Relaxed structures: Pm-3m CuAu3(111) on Fm-3m Au(100)

3 cells of CuAu3(111) on 10 of Au(100), with [10-1] along [011]; the film is strained by +2.8% and −1.1% in the plane and −0.7% along its normal. The learned potential PET-MAD placed the film on the substrate, for up to three pairs of terminations. DFT then relaxed up to 6 Å on each side of the interface, with the rest of the substrate held and the rest of the film rigid, and the same atoms of each slab alone.

The interface (105 Au and 15 Cu atoms), relaxed in r2SCAN+rVV10:
120
Lattice="-5.8147 0 0 -2.9074 -14.5368 0 0 0 35.84" pbc="T T F"
Au -7.266 -13.089 6.987
Au -4.358 -13.089 6.987
Au -7.266 -10.182 6.987
Au -4.358 -10.182 6.987
Au -7.266 -7.275 6.987
Au -4.358 -7.275 6.987
Au -4.358 -4.367 6.987
Au -1.451 -4.367 6.987
Au -4.358 -1.46 6.987
Au -1.451 -1.46 6.987
Au -5.814 -11.637 9.024
Au -2.906 -11.637 9.024
Au -5.814 -8.729 9.024
Au -2.906 -8.729 9.024
Au -5.814 -5.822 9.024
Au -2.906 -5.822 9.024
Au -5.814 -2.915 9.024
Au -2.906 -2.915 9.024
Au -5.814 -0.007 9.024
Au -2.906 -0.007 9.024
Au -7.262 -13.08 11.092
Au -4.354 -13.08 11.092
Au -7.262 -10.173 11.092
Au -4.354 -10.173 11.092
Au -7.262 -7.265 11.092
Au -4.354 -7.265 11.092
Au -4.354 -4.358 11.092
Au -1.447 -4.358 11.092
Au -4.354 -1.451 11.092
Au -1.447 -1.451 11.092
Au -5.811 -14.518 13.133
Au -2.903 -14.518 13.142
Au -5.808 -11.625 13.148
Au -2.9 -11.632 13.146
Au -2.897 -8.718 13.142
Au -5.807 -5.808 13.148
Au -2.899 -5.802 13.148
Au -5.808 -2.915 13.133
Au -2.902 -2.912 13.138
Au -5.806 -8.716 13.155
Au -7.254 -13.084 15.226
Au -4.373 -13.085 15.225
Au -7.27 -10.196 15.195
Au -4.338 -10.196 15.191
Au -4.338 -7.238 15.19
Au -1.455 -7.24 15.194
Au -4.367 -4.342 15.224
Au -1.438 -4.343 15.223
Au -4.356 -1.447 15.155
Au -1.453 -1.449 15.152
Au -5.793 -8.716 17.105
Au -2.902 -2.831 17.196
Au -5.821 -0.061 17.176
Au -5.813 -11.698 17.315
Au -2.907 -11.653 17.27
Au -2.888 -8.722 17.284
Au -2.904 -5.782 17.254
Au -5.811 -5.737 17.302
Au -5.812 -2.895 17.339
Au -2.912 0.001 17.341
Au -4.376 -1.455 19.441
Au -1.446 -1.453 19.443
Au -7.268 -11.073 19.611
Au -4.366 -11.063 19.608
Au -4.336 -6.369 19.598
Au -1.476 -6.351 19.601
Au -2.909 -13.542 19.658
Cu -5.814 -13.449 19.691
Cu -5.817 -3.973 19.686
Au -2.921 -3.971 19.663
Au -5.831 -8.737 19.756
Cu -2.906 -8.708 19.825
Cu -5.828 -0.678 21.834
Au -2.913 -0.654 21.82
Au -7.282 -12.779 21.928
Au -4.364 -12.777 21.925
Cu -5.824 -10.385 21.932
Au -2.914 -10.368 21.931
Au -5.818 -5.484 21.898
Cu -2.919 -5.496 21.918
Au -4.373 -3.038 21.885
Au -1.46 -3.044 21.882
Au -7.274 -7.896 21.973
Au -4.377 -7.904 21.97
Au -7.288 -14.432 24.188
Au -4.38 -14.432 24.188
Au -5.834 -12.009 24.188
Cu -2.927 -12.009 24.188
Au -7.288 -9.586 24.188
Au -4.38 -9.586 24.188
Cu -5.834 -7.164 24.188
Au -2.927 -7.164 24.188
Au -4.38 -4.741 24.188
Au -1.473 -4.741 24.188
Au -5.834 -2.318 24.188
Cu -2.927 -2.318 24.188
Cu -5.841 -13.652 26.487
Au -2.926 -13.644 26.462
Au -7.297 -11.233 26.461
Au -4.368 -11.233 26.461
Au -5.834 -8.799 26.462
Cu -2.934 -8.807 26.487
Au -4.39 -6.387 26.461
Au -1.461 -6.388 26.461
Cu -5.841 -3.961 26.487
Au -2.926 -3.953 26.462
Au -4.368 -1.542 26.461
Au -1.482 -1.542 26.461
Cu -5.834 -10.447 28.631
Cu -2.926 -5.601 28.631
Cu -5.834 -0.756 28.631
Au -7.26 -12.888 28.804
Au -4.409 -12.881 28.802
Au -2.923 -10.436 28.813
Au -7.316 -8.035 28.802
Au -4.353 -8.042 28.804
Au -5.83 -5.591 28.813
Au -4.409 -3.19 28.802
Au -1.446 -3.197 28.804
Au -2.923 -0.745 28.813

The strained slab of Pm-3m CuAu3(111) alone (45 Au and 15 Cu atoms), relaxed in r2SCAN+rVV10:
60
Lattice="-5.8147 0 0 -2.9074 -14.5368 0 0 0 22.4" pbc="T T F"
Au -2.908 -13.551 6.605
Au -7.233 -11.101 6.614
Au -4.394 -11.1 6.617
Au -5.816 -8.705 6.604
Au -4.325 -6.255 6.615
Au -1.486 -6.254 6.617
Au -2.908 -3.86 6.605
Au -4.393 -1.408 6.617
Au -1.417 -1.41 6.615
Cu -5.809 -13.535 6.772
Cu -2.902 -8.69 6.771
Cu -5.813 -3.846 6.771
Au -7.273 -12.76 8.931
Au -4.345 -12.761 8.935
Cu -5.81 -10.339 8.905
Au -2.903 -10.345 8.925
Au -7.253 -7.915 8.935
Au -4.367 -7.915 8.931
Au -5.811 -5.5 8.925
Cu -2.903 -5.494 8.906
Au -4.346 -3.069 8.934
Au -1.46 -3.069 8.931
Au -2.904 -0.654 8.925
Cu -5.809 -0.648 8.905
Au -7.273 -14.424 11.202
Au -4.366 -14.424 11.202
Au -5.82 -12.002 11.202
Cu -2.912 -12.002 11.202
Au -7.273 -9.579 11.202
Au -4.366 -9.579 11.202
Cu -5.82 -7.156 11.202
Au -2.912 -7.156 11.202
Au -4.366 -4.733 11.202
Au -1.459 -4.733 11.202
Au -5.82 -2.31 11.202
Cu -2.912 -2.31 11.202
Cu -5.827 -13.645 13.501
Au -2.912 -13.637 13.477
Au -7.283 -11.225 13.475
Au -4.354 -11.226 13.475
Au -5.819 -8.791 13.477
Cu -2.92 -8.799 13.501
Au -4.375 -6.38 13.475
Au -1.446 -6.38 13.475
Cu -5.827 -3.954 13.501
Au -2.912 -3.945 13.477
Au -4.354 -1.535 13.475
Au -1.468 -1.534 13.475
Cu -5.819 -10.439 15.645
Cu -2.912 -5.594 15.645
Cu -5.819 -0.748 15.645
Au -7.246 -12.88 15.818
Au -4.394 -12.873 15.816
Au -2.908 -10.429 15.827
Au -7.302 -8.028 15.816
Au -4.339 -8.034 15.818
Au -5.816 -5.583 15.827
Au -4.394 -3.182 15.816
Au -1.431 -3.189 15.818
Au -2.908 -0.737 15.827
